Relaxed crystal structures

Ac2C3 (I-43d), relaxed in r2SCAN:
{"group": "I-43d", "cell": {"a": 9.191}, "sites": [["Ac", "16c", 0.0526, 0.0526, 0.0526], ["C", "24d", 0.3032, 0, 0.25]]}
